Relaxed structures from a DFT study of these cases:
- a Ga vacancy with added H near the interface of amorphous HfO2 on amorphous InGa3Zn2O8
- a Ga vacancy near the interface of amorphous HfO2 on amorphous InGa3Zn2O8

They can include metastable forms and reference structures, such as a clean host or a free molecule. Learned potentials proposed many of the starting structures, and made any amorphous part.

A periodic cell (Ga29HHf40In10O160Zn20, charge -2), relaxed in r2SCAN:
260
Lattice="11 0 0 0 11 0 0 0 25.96" pbc="T T T"
O 6.286 8.367 0.007
Ga 0.862 4.831 0.195
O 0.645 1.337 0.386
Ga 1.814 9.346 0.557
O 4.513 5.733 0.728
O 4.282 10.981 0.661
O 0.528 8.046 0.812
O 10.272 5.817 0.944
O 3.452 8.449 0.913
Zn 4.775 1.88 1.001
In 9.742 2.437 1.107
O 7.682 9.966 1.312
Zn 7.287 0.859 1.721
O 1.838 5.507 1.668
O 7.176 5.855 1.703
Zn 7.07 7.968 1.8
In 9.781 9.812 1.82
O 1.044 10.362 1.926
Ga 1.41 1.294 2.143
O 6.229 2.611 2.141
Zn 5.729 4.564 2.116
Ga 4.504 9.775 2.106
O 3.165 2.03 2.185
Ga 0.509 6.762 2.265
O 9.024 7.777 2.313
O 0.593 3.044 2.386
O 9.341 0.855 2.466
O 8.872 3.71 2.548
Ga 8.882 5.592 2.544
In 3.474 6.766 2.484
Zn 2.646 3.845 2.711
O 5.235 8.08 2.867
O 5.763 0.063 2.99
O 1.707 7.849 3.149
O 4.253 4.909 3.378
O 10.582 5.788 3.55
O 3.331 10.168 3.472
Zn 4.046 1.008 3.735
Zn 7.56 2.851 3.667
Ga 1.484 9.657 3.734
Ga 0.186 4.074 3.912
O 10.32 9.64 3.941
O 1.179 0.761 4.048
O 8.145 6.047 4.275
In 10.091 0.793 4.519
O 1.923 4.311 4.55
In 9.057 7.946 4.476
Ga 6.746 10.679 4.486
Ga 5.47 7.889 4.737
O 7.112 8.911 4.653
O 8.018 1.02 4.915
O 3.497 6.916 4.872
O 10.258 2.966 5.037
O 6.574 3.601 5.082
Ga 3.493 5.065 5.189
O 3.673 1.979 5.287
Ga 7.237 5.199 5.606
O 1.623 9.324 5.588
O 5.926 6.465 5.762
O 5.875 0.286 5.978
In 1.9 1.193 6.037
Ga 2.789 8.051 6.136
Zn 5.073 2.895 6.21
O 4.601 8.72 6.328
O 9.735 7.9 6.394
O 10.828 0.308 6.518
Zn 0.025 9.277 6.725
Ga 7.501 1.149 6.792
Ga 10.471 3.408 6.823
O 4.106 4.542 6.849
Ga 4.758 10.4 7.12
O 1.069 2.616 7.316
O 10.588 5.149 7.264
O 7.974 5.195 7.31
O 3.038 0.004 7.41
Zn 5.679 7.242 7.48
O 9.127 2.294 7.562
O 6.359 2.366 7.584
Ga 9.145 6.652 7.667
O 2.09 7.479 7.714
O 8.35 10.757 7.734
Ga 9.977 0.585 8.236
O 7.438 7.695 8.213
Zn 0.851 5.992 8.38
O 5.811 10.449 8.594
O 0.367 9.918 8.665
In 7.796 3.59 8.77
Ga 4.283 4.702 8.811
O 4.599 6.648 8.94
Ga 7.461 9.456 8.874
Ga 2.195 10.347 8.935
Zn 1.795 2.722 9.011
O 10.332 7.104 9.007
O 3.799 2.9 9.13
Zn 5.507 1.511 9.18
Ga 2.891 7.41 9.456
O 3.501 9.199 9.548
O 6.066 4.614 9.611
O 2.362 5.527 9.624
O 1.964 0.803 9.992
Ga 10.637 8.656 9.967
O 9.951 1.091 10.06
O 7.194 1.923 10.08
O 8.94 9.527 10.112
In 6.611 6.588 10.236
O 8.801 4.06 10.546
O 6.43 8.861 10.481
O 1.359 7.958 10.594
Ga 4.878 9.875 10.692
O 4.825 0.698 10.787
O 1.172 3.197 10.752
Ga 8.332 0.841 11.018
O 8.386 7.011 11.138
Zn 0.493 0.474 11.162
In 3.339 2.038 11.174
H 10.26 5.858 11.178
Ga 1.868 4.865 11.405
Zn 7.261 3.442 11.58
O 3.579 4.072 11.647
O 10.951 5.369 11.674
Ga 7.989 8.743 11.696
O 5.208 6.683 11.838
In 10.205 3.205 11.858
O 0.056 9.665 11.886
O 7.742 10.618 12.268
O 4.452 9.358 12.396
Ga 4.797 5.081 12.477
Ga 1.118 8.116 12.472
O 8.309 2.016 12.553
O 0.008 1.396 12.836
O 2.102 6.399 12.792
O 2.849 1.034 12.949
O 6.21 4.047 13.002
Zn 5.673 8.068 13.176
O 1.361 3.868 13.275
O 7.544 8.272 13.445
O 10.617 7.475 13.467
Zn 10.325 10.461 13.461
Zn 3.426 10.276 13.622
O 9.757 4.153 13.804
Hf 0.209 5.569 13.836
Hf 1.587 2.102 14.029
Hf 7.428 0.807 14.068
O 2.105 8.66 14.071
O 4.275 5.268 14.32
Zn 8.906 7.496 14.507
O 5.74 2.004 14.72
Hf 3.154 6.937 14.667
O 8.892 10.67 14.779
Hf 5.647 3.994 15.031
O 4.891 7.946 14.974
O 0.436 10.689 15.085
O 8.502 2.135 15.35
O 1.633 5.692 15.334
O 6.08 10.599 15.292
O 3.097 2.542 15.485
O 3.254 10.624 15.529
O 7.259 5.036 15.576
O 10.037 5.962 15.604
Hf 9.081 4.107 15.75
O 0.507 2.109 15.751
Hf 9.956 0.838 16.105
Hf 4.609 0.976 16.104
Hf 1.563 9.445 16.129
O 7.938 7.85 16.178
Hf 6.158 8.844 16.397
O 2.686 7.65 16.6
O 10.979 8.098 16.733
O 5.389 3.933 17.045
O 10.941 4.084 17.007
Hf 0.658 6.19 17.043
Hf 1.845 2.974 17.135
O 10.07 10.376 17.526
O 5.948 1.193 17.622
O 5.459 7.169 17.55
O 8.431 4.271 17.698
Hf 9.12 8.479 17.742
Hf 6.828 5.612 17.782
O 3.489 1.848 17.883
O 9.523 1.822 17.895
O 4.927 9.696 17.922
O 7.468 9.674 17.911
O 2.144 10.072 17.898
O 2.162 4.819 17.997
Hf 3.671 8.072 18.414
O 1.046 1.775 18.573
O 8.219 6.828 18.691
Hf 5.271 2.826 18.798
Hf 10.044 3.637 18.862
O 10.741 5.75 18.886
O 1.647 7.509 18.999
Hf 6.39 10.91 19.206
Hf 10.054 0.409 19.263
Hf 2.655 0.482 19.307
O 6.062 4.761 19.417
O 10.121 8.417 19.555
O 3.824 6.438 19.665
O 6.909 2.086 19.8
Hf 1.771 5.614 19.902
O 4.613 0.916 19.993
O 3.248 9.403 20.1
O 8.342 10.793 20.127
O 8.846 4.508 20.246
O 0.762 10.771 20.181
O 0.715 3.897 20.316
O 4.169 3.427 20.424
Hf 9.449 6.483 20.427
O 9.835 2.079 20.472
Hf 0.958 8.755 20.509
O 6.125 9.727 20.938
O 2.348 1.592 21.14
Hf 4.734 5.308 21.16
Hf 7.623 3.237 21.278
O 0.395 6.773 21.266
O 8.047 7.671 21.319
Hf 0.546 2.295 21.52
O 2.647 5.572 21.736
Hf 8.088 9.613 21.809
Hf 4.356 9.029 21.862
O 10.25 9.464 21.933
Hf 4.202 1.991 21.988
O 6.633 4.882 21.971
O 5.284 7.162 22.009
O 2.268 8.422 22.156
O 6.22 2.122 22.5
O 9.126 5.691 22.461
O 4.215 10.947 22.521
O 8.695 2.795 22.946
O 4.235 3.956 22.897
Hf 7.229 6.655 22.939
O 0.464 3.469 23.124
Hf 1.62 6.739 23.068
O 0.413 0.923 23.233
O 7.187 8.688 23.492
O 8.654 10.748 23.492
Hf 10.648 10.138 23.739
Hf 9.643 4.372 23.874
O 3.159 1.699 24.018
O 0.306 8.185 23.958
O 4.272 8.909 24.018
Hf 7.099 2.188 24.402
O 3.098 6.348 24.396
O 0.305 5.775 24.511
O 5.787 5.948 24.457
Hf 3.916 10.847 24.559
O 6.064 0.295 24.684
Hf 1.262 2.167 24.66
O 8.471 6.562 24.724
Hf 4.139 4.468 24.782
O 1.916 10.276 24.949
O 8.008 3.929 25.047
Hf 7.484 9.941 25.151
O 5.414 2.985 25.397
Hf 10.183 7.342 25.4
Hf 4.625 7.439 25.366
O 10.662 3.483 25.524
O 2.322 3.814 25.463
O 9.592 9.403 25.507
Zn 7.19 5.482 25.81
O 8.209 1.282 25.881

A periodic cell (Ga29HHf40In10O160Zn20, charge -2), relaxed in r2SCAN:
260
Lattice="11 0 0 0 11 0 0 0 25.96" pbc="T T T"
O 6.298 8.388 0.019
Ga 0.855 4.831 0.188
O 0.625 1.316 0.368
Ga 1.818 9.334 0.538
O 4.43 5.826 0.622
O 4.345 10.998 0.662
O 0.536 8.028 0.807
O 3.47 8.478 0.882
Zn 4.837 1.911 1.017
O 10.274 5.818 0.953
In 9.732 2.403 1.084
O 7.708 9.958 1.328
O 1.84 5.473 1.663
Zn 7.297 0.814 1.762
O 7.135 5.759 1.798
Zn 7.068 7.924 1.792
In 9.789 9.793 1.825
O 1.036 10.341 1.918
Ga 1.416 1.267 2.122
Ga 4.527 9.748 2.076
O 3.177 2.004 2.155
O 6.323 2.475 2.222
Ga 0.546 6.744 2.262
O 9.003 7.749 2.308
O 0.609 3.006 2.367
In 3.526 6.718 2.389
O 9.359 0.848 2.509
Ga 8.913 5.597 2.53
O 8.95 3.703 2.565
Zn 2.633 3.811 2.673
Zn 6.015 4.37 2.729
O 5.255 8.041 2.844
O 5.78 10.973 3.044
O 1.766 7.819 3.118
O 4.235 4.867 3.356
O 3.342 10.145 3.434
O 10.617 5.784 3.549
Zn 4.088 0.973 3.67
Ga 1.529 9.616 3.706
Zn 7.865 2.668 3.786
Ga 0.152 4.035 3.869
O 10.338 9.587 3.945
O 1.2 0.725 4.046
O 8.223 6.021 4.3
O 1.892 4.248 4.527
In 9.083 7.918 4.494
Ga 6.767 10.635 4.539
In 10.136 0.705 4.559
Ga 5.482 7.838 4.7
O 7.136 8.864 4.682
O 6.55 3.716 4.771
O 3.528 6.887 4.849
O 8.056 0.977 4.975
O 10.205 2.927 5.004
Ga 3.436 5.045 5.139
O 3.728 1.928 5.232
Ga 7.295 5.169 5.606
O 1.658 9.297 5.567
O 5.986 6.437 5.745
In 1.971 1.132 6.005
Zn 5.124 2.916 6.047
O 5.944 0.226 6.062
Ga 2.818 8.017 6.108
O 4.625 8.69 6.286
O 9.778 7.846 6.426
O 10.888 0.253 6.556
Zn 0.081 9.224 6.736
Ga 10.503 3.346 6.79
O 4.117 4.521 6.764
Ga 7.523 1.091 6.909
O 1.132 2.587 7.245
O 10.691 5.094 7.2
Ga 4.805 10.331 7.154
O 8.082 5.063 7.277
O 6.388 2.456 7.408
Zn 5.757 7.294 7.412
O 3.1 10.969 7.413
O 9.175 2.248 7.561
Ga 9.261 6.518 7.634
O 2.128 7.44 7.694
O 8.428 10.62 7.687
Ga 9.987 0.56 8.237
O 7.498 7.549 8.276
Zn 0.943 5.897 8.365
O 5.85 10.172 8.62
Ga 4.318 4.699 8.686
O 0.481 9.744 8.656
In 7.791 3.519 8.836
Ga 7.586 9.354 8.842
Zn 1.902 2.583 8.924
O 4.666 6.692 8.86
Ga 2.254 10.305 8.935
Zn 5.466 1.721 9.123
O 3.855 2.911 9.084
O 10.358 6.873 9.09
Ga 2.972 7.406 9.416
O 6.079 4.61 9.458
O 2.525 5.491 9.531
O 7.325 1.553 9.567
O 3.545 9.184 9.614
Ga 10.816 8.483 9.938
O 1.985 0.761 9.964
O 10.013 0.913 10.03
O 9.065 9.111 10.082
In 6.489 6.607 10.155
O 6.61 8.825 10.542
O 4.838 0.752 10.645
O 1.475 7.82 10.608
Ga 5.027 9.932 10.582
O 1.482 3.165 10.7
O 8.954 3.356 10.676
H 9.044 6.016 10.757
Ga 8.366 1.399 11.035
Zn 0.512 0.317 11.117
In 3.352 2.039 11.22
O 8.18 5.977 11.196
Ga 2.038 4.953 11.314
O 3.662 4.073 11.748
O 0.232 5.258 11.693
Ga 8.117 9.098 11.678
In 10.692 3.208 11.82
O 5.17 6.724 11.799
O 0.103 9.556 11.873
O 8.236 10.843 12.239
Zn 8.021 4.225 12.296
O 4.816 9.558 12.385
Ga 4.857 5.13 12.549
Ga 1.172 8.076 12.491
O 7.668 2.173 12.614
O 10.938 1.324 12.757
O 2.232 6.386 12.837
O 2.842 0.928 12.9
Zn 5.82 8.077 13.116
O 6.373 4.413 13.232
O 7.761 8.13 13.151
Zn 10.126 10.51 13.325
O 1.221 3.56 13.533
O 10.701 7.394 13.45
Zn 3.564 10.221 13.575
O 9.555 4.284 13.679
Hf 0.289 5.467 13.766
O 2.186 8.697 14.019
Hf 7.355 0.956 14.134
Hf 1.549 1.735 14.176
O 4.224 5.263 14.382
Zn 9.031 7.539 14.485
Hf 3.191 6.974 14.683
O 5.675 2.105 14.813
O 8.815 10.723 14.815
O 4.993 7.952 14.893
O 0.426 10.769 14.947
Hf 5.637 4.087 15.121
O 1.649 5.746 15.331
O 5.995 10.644 15.279
O 8.483 2.218 15.357
O 3.037 2.472 15.522
O 3.178 10.698 15.451
O 10.05 5.969 15.572
O 7.245 5.146 15.717
Hf 9.052 4.19 15.781
O 0.475 2.039 15.902
Hf 9.888 0.842 16.125
Hf 4.551 0.999 16.145
O 7.983 8.013 16.056
Hf 1.536 9.511 16.094
Hf 6.157 8.895 16.384
O 2.729 7.773 16.574
O 10.976 8.13 16.681
O 10.911 4.11 16.985
Hf 0.627 6.207 17.008
O 5.355 4.023 17.135
Hf 1.817 2.997 17.152
O 5.481 7.217 17.544
O 10.099 10.397 17.525
O 5.927 1.237 17.638
O 8.424 4.276 17.727
Hf 9.116 8.521 17.711
Hf 6.807 5.624 17.849
O 2.088 10.203 17.84
O 9.472 1.825 17.921
O 3.464 1.897 17.922
O 7.456 9.706 17.913
O 4.896 9.751 17.883
O 2.138 4.862 17.978
Hf 3.678 8.103 18.409
O 1.007 1.872 18.65
O 8.229 6.872 18.643
Hf 5.252 2.852 18.842
Hf 10.048 3.648 18.873
O 10.733 5.777 18.868
O 1.653 7.553 18.969
Hf 6.381 10.956 19.221
Hf 10.039 0.433 19.282
Hf 2.631 0.528 19.328
O 6.088 4.759 19.503
O 10.118 8.454 19.53
O 3.835 6.469 19.661
O 6.898 2.096 19.821
Hf 1.765 5.654 19.879
O 4.6 0.944 20.003
O 3.225 9.447 20.069
O 8.329 10.813 20.134
O 0.755 10.8 20.184
O 0.694 3.958 20.339
O 8.849 4.54 20.253
Hf 9.453 6.515 20.418
O 9.821 2.104 20.489
O 4.147 3.461 20.452
Hf 0.952 8.784 20.492
O 6.114 9.75 20.941
O 2.337 1.628 21.159
Hf 4.72 5.342 21.205
O 0.389 6.812 21.237
Hf 7.604 3.281 21.282
O 8.031 7.683 21.303
Hf 0.536 2.344 21.523
O 2.631 5.601 21.716
Hf 8.082 9.62 21.81
Hf 4.337 9.064 21.858
O 10.24 9.48 21.922
Hf 4.185 2.034 22.019
O 6.628 4.91 22.016
O 5.277 7.199 22.032
O 2.257 8.449 22.139
O 6.207 2.157 22.508
O 9.143 5.732 22.467
O 4.201 10.982 22.518
O 4.224 4.001 22.923
O 8.668 2.849 22.96
Hf 7.251 6.663 22.963
O 0.444 3.492 23.14
Hf 1.605 6.76 23.055
O 0.409 0.938 23.224
O 7.24 8.684 23.521
O 8.659 10.764 23.489
Hf 10.643 10.153 23.729
Hf 9.611 4.41 23.916
O 3.155 1.722 24.025
O 0.285 8.194 23.95
O 4.275 8.958 23.99
O 3.105 6.387 24.329
Hf 7.098 2.193 24.405
O 0.307 5.79 24.522
O 5.819 5.96 24.465
Hf 3.925 10.877 24.565
O 6.072 0.307 24.658
Hf 1.25 2.178 24.654
Hf 4.131 4.503 24.828
O 8.479 6.465 24.766
O 1.927 10.287 24.949
O 8.02 3.892 25.128
Hf 7.498 9.973 25.169
Hf 4.647 7.465 25.312
O 5.421 3.006 25.41
Hf 10.17 7.346 25.401
O 10.66 3.483 25.528
O 2.316 3.821 25.464
O 9.597 9.403 25.51
O 8.216 1.234 25.868
Zn 7.109 5.403 25.894

A periodic cell (Ga29HHf40In10O160Zn20, charge +1, net moment 1 μB), relaxed in r2SCAN:
260
Lattice="11 0 0 0 11 0 0 0 25.96" pbc="T T T"
O 6.316 8.405 -0.002
Ga 0.886 4.86 0.188
O 0.613 1.315 0.35
Ga 1.824 9.345 0.539
O 4.29 10.989 0.649
O 4.519 5.747 0.727
O 0.605 7.997 0.781
O 10.275 5.832 0.946
O 3.467 8.462 0.907
Zn 4.764 1.892 0.97
In 9.719 2.45 1.063
O 7.697 9.971 1.334
Zn 7.274 0.863 1.708
O 1.83 5.506 1.691
O 7.181 5.871 1.687
Zn 7.098 7.974 1.777
In 9.78 9.837 1.827
O 1.017 10.35 1.916
Ga 1.383 1.288 2.099
O 3.14 2.015 2.147
O 6.224 2.618 2.123
Zn 5.714 4.575 2.065
Ga 4.504 9.77 2.079
Ga 0.499 6.777 2.27
O 9.07 7.799 2.311
O 0.578 3.028 2.356
In 3.462 6.773 2.441
O 9.335 0.881 2.465
Ga 8.896 5.617 2.494
O 8.908 3.73 2.554
Zn 2.609 3.827 2.668
O 5.243 8.078 2.841
O 5.757 0.058 2.968
O 1.688 7.863 3.167
O 4.224 4.879 3.342
O 3.331 10.158 3.458
Zn 7.555 2.862 3.609
O 10.572 5.807 3.565
Zn 4.037 1.001 3.671
Ga 1.487 9.676 3.715
Ga 0.125 4.062 3.847
O 1.156 0.76 4.041
O 10.29 9.655 3.998
O 8.136 6.089 4.225
Ga 6.743 10.636 4.437
In 10.07 0.803 4.497
O 1.856 4.266 4.542
In 9.079 7.944 4.482
Ga 5.469 7.879 4.686
O 7.12 8.88 4.672
O 3.483 6.897 4.808
O 8 0.976 4.916
O 10.208 2.969 5.014
O 6.57 3.59 5.047
Ga 3.429 5.05 5.094
O 3.662 1.985 5.215
Ga 7.203 5.214 5.487
O 1.599 9.347 5.58
O 5.897 6.457 5.735
O 5.862 0.19 5.955
In 1.887 1.28 5.984
Ga 2.751 8.041 6.025
Zn 5.027 2.933 6.094
O 4.551 8.692 6.288
O 9.717 7.885 6.478
O 10.812 0.35 6.562
Ga 7.427 1.067 6.74
Zn 10.99 9.325 6.669
Ga 10.391 3.385 6.784
O 3.99 4.552 6.783
Ga 4.714 10.366 7.089
O 8.011 5.152 7.158
O 1.048 2.714 7.281
O 10.546 5.13 7.319
O 3.022 0.05 7.359
Zn 5.596 7.256 7.409
O 6.237 2.28 7.473
O 9.052 2.308 7.555
Ga 9.163 6.55 7.624
O 2.037 7.398 7.601
O 8.308 10.725 7.758
Zn 1.144 5.719 7.972
Ga 9.902 0.633 8.21
O 7.406 7.552 8.294
In 7.549 3.625 8.53
O 5.764 10.25 8.586
Ga 4.148 4.691 8.69
O 0.356 9.808 8.652
Ga 7.461 9.376 8.813
Ga 2.152 10.377 8.845
O 4.511 6.769 8.913
Zn 1.753 2.618 8.988
Zn 5.44 1.592 9.132
O 3.755 2.879 9.089
O 10.134 6.981 9.25
O 5.933 4.712 9.277
Ga 2.795 7.436 9.36
O 2.391 5.451 9.466
O 3.398 9.212 9.518
O 1.928 0.788 9.941
O 7.169 2.128 9.907
H 10.246 6.282 9.923
O 9.921 1.046 10.037
Ga 10.719 8.7 10.049
In 6.364 6.609 10.078
O 8.924 9.315 10.131
O 8.815 4.479 10.237
O 6.47 8.784 10.497
O 1.348 7.812 10.569
Ga 4.861 9.868 10.556
O 4.809 0.686 10.656
O 1.303 3.116 10.793
Ga 8.295 1.275 10.969
O 8.09 5.281 11.025
Zn 0.497 0.47 11.143
In 3.353 2.079 11.135
Ga 1.883 4.922 11.291
O 3.567 4.134 11.643
O 0.081 5.218 11.706
Ga 7.895 9.242 11.68
O 0.086 9.613 11.803
O 5.557 6.464 11.947
O 7.57 0.002 12.159
In 10.595 3.127 12.15
O 4.56 9.305 12.297
O 8.617 2.326 12.44
Ga 1.208 8.09 12.463
Ga 4.871 4.933 12.568
Zn 7.856 4.155 12.755
O 2.164 6.394 12.78
O 3.096 1.093 12.912
O 0.24 1.214 12.93
Zn 5.796 8.026 13.115
O 7.771 8.115 13.054
O 6.11 3.757 13.238
O 10.7 7.493 13.439
Zn 10.4 10.426 13.44
Zn 3.538 10.27 13.527
O 1.177 3.653 13.604
O 9.481 4.442 13.731
Hf 0.248 5.561 13.804
O 2.204 8.713 13.995
Hf 7.391 0.942 14.113
Hf 1.879 1.913 14.241
O 4.272 5.293 14.318
Zn 9.081 7.686 14.467
Hf 3.192 6.966 14.639
O 8.852 10.757 14.635
O 5.004 7.925 14.874
O 5.753 1.905 15.03
O 0.279 10.48 15.135
O 6.193 10.514 15.186
O 8.598 2.21 15.283
Hf 5.289 3.839 15.282
O 1.649 5.789 15.295
O 3.033 10.944 15.334
O 3.228 2.877 15.521
O 10.055 5.958 15.618
O 7.074 4.929 15.696
Hf 8.974 4.2 15.823
O 0.741 1.833 15.923
O 8.084 8.01 16.041
Hf 9.977 0.826 16.085
Hf 1.593 9.444 16.148
Hf 4.727 0.604 16.309
Hf 6.213 8.759 16.348
O 2.763 7.713 16.556
O 0.018 8.106 16.787
O 10.969 4.027 16.949
Hf 0.642 6.169 17.019
Hf 1.909 2.985 17.215
O 5.276 4.016 17.27
O 4.74 9.778 17.407
O 9.939 10.401 17.534
O 5.521 7.203 17.573
O 6.062 1.164 17.73
O 8.443 4.282 17.748
Hf 9.112 8.489 17.783
O 3.536 1.767 17.873
O 9.604 1.853 17.862
Hf 6.787 5.55 17.881
O 2.114 10.162 17.873
O 2.163 4.858 17.98
O 7.351 9.575 18.019
Hf 3.698 8.07 18.404
O 1.089 1.829 18.698
O 8.223 6.819 18.659
Hf 5.302 2.776 18.905
Hf 10.122 3.645 18.876
O 10.771 5.756 18.866
O 1.72 7.561 19.022
Hf 10.192 0.471 19.243
Hf 6.595 0.009 19.363
Hf 2.723 0.483 19.358
O 6.175 4.68 19.567
O 3.885 6.402 19.621
O 10.134 8.404 19.567
O 7.009 2.08 19.865
Hf 1.82 5.653 19.902
O 4.701 0.939 20.026
O 3.504 9.439 19.99
O 8.908 4.508 20.247
O 0.848 10.74 20.182
O 8.499 10.815 20.156
O 0.769 3.947 20.326
Hf 9.475 6.475 20.432
O 9.914 2.1 20.467
O 4.166 3.437 20.455
Hf 0.92 8.747 20.541
O 6.246 9.8 21.01
O 2.398 1.587 21.16
Hf 4.757 5.323 21.208
Hf 7.645 3.319 21.311
O 0.418 6.768 21.271
O 8.099 7.686 21.323
Hf 0.607 2.341 21.527
O 2.693 5.619 21.733
Hf 4.433 9.057 21.849
Hf 8.201 9.623 21.854
Hf 4.224 2.019 22.047
O 5.337 7.196 21.993
O 10.338 9.467 21.964
O 6.642 4.912 22.061
O 2.337 8.442 22.078
O 9.15 5.691 22.443
O 6.238 2.16 22.513
O 4.242 10.965 22.521
O 4.242 3.989 22.917
Hf 7.281 6.682 22.95
O 8.709 2.84 22.964
O 0.493 3.503 23.135
Hf 1.669 6.776 23.073
O 0.467 0.955 23.221
O 7.285 8.704 23.52
O 8.74 10.77 23.518
Hf 10.736 10.173 23.78
Hf 9.664 4.406 23.9
O 3.191 1.717 24.034
O 0.369 8.209 23.962
O 4.304 8.918 24.003
Hf 7.116 2.205 24.406
O 3.131 6.371 24.398
O 0.346 5.799 24.509
O 5.822 5.979 24.472
Hf 3.94 10.853 24.551
O 6.085 0.308 24.672
Hf 1.281 2.198 24.662
O 8.534 6.503 24.713
Hf 4.156 4.496 24.806
O 1.923 10.282 24.936
O 8.072 3.892 25.128
Hf 7.532 9.986 25.164
O 5.439 3.012 25.401
Hf 10.221 7.363 25.392
Hf 4.669 7.467 25.355
O 10.702 3.505 25.528
O 2.353 3.829 25.49
O 9.647 9.414 25.536
Zn 7.218 5.466 25.799
O 8.213 1.244 25.877
